Crystal record: ZnIn3BiTe4 (P1)

ZnIn3BiTe4 was built from ZnIn3AsTe4 (P1; itself a constructed crystal) by replacing As by Bi.

Structure relaxed by HSE06 in our DFT code. Relaxed separately: r2SCAN (our DFT code) and the machine-learned potential PET-OMat-S+D3(BJ).

Computing times, on virtual CPUs of a shared Intel Xeon server
Method | k-points | One run
HSE06 (our DFT code) | 3×2×2 | 4.6 min on 1 CPU
r2SCAN (our DFT code) | 5×4×4 | 3.1 min on 4 CPUs
r2SCAN+D3(BJ) (our DFT code) | 5×4×4 | 3.7 min on 2 CPUs
HSEsol (VASP) | 3×2×2 | not given
PET-OMat-S+D3(BJ) | n/a | under 1 s on 1 CPU
One run is the wall time to compute the 9-atom cell from scratch, at fixed geometry with those k-points, plus any analysis of its bands, orbitals and charges, which differs between methods. Semilocal runs correct the energies, forces and stresses of HSE06 (our DFT code) for a coarse k-mesh, and a single run's time leaves them out.

Spin-orbit coupling is left out of the properties listed below, though the crystal holds Bi and Te. The HSE06 k-mesh is coarse, which can put its gap about 0.05 eV off.

The crystal is triclinic (P1). Its primitive cell in fractional coordinates:
a, b, c = 6.352, 7.764, 7.779 Å; α, β, γ = 80.6°, 65.98°, 66.21°
Zn 0.0437 0.971 0.006
Bi 0.6844 0.2687 0.909
In 0.1942 0.3931 0.1964
In 0.593 0.1957 0.6011
In 0.8041 0.5999 0.8056
Te 0.0683 0.0716 0.3063
Te 0.2609 0.5208 0.4887
Te 0.4419 0.8848 0.6872
Te 0.8302 0.716 0.1205

At 0 K, HSE06 finds no imaginary vibration at the zone centre.

Property | Method and value
Band gap (eV) | HSE06 gives 1.22, r2SCAN gives 0.93
Formation energy (eV/atom) | HSE06 gives −0.402, r2SCAN gives −0.403, PET-OMat-S+D3(BJ) gives −0.219
Volume per atom (Å³) | HSE06 gives 35.63, r2SCAN gives 35.53, PET-OMat-S+D3(BJ) gives 34.12
Bulk modulus (GPa) | PET-OMat-S+D3(BJ) gives 26
Harmonic-mean electron mass (m_e) | r2SCAN gives 0.093

PBEsol in our DFT code disagrees on the band gap, giving 0.50 eV. All-electron PBEsol in the program Elk disagrees on the band gap, giving 0.52 eV.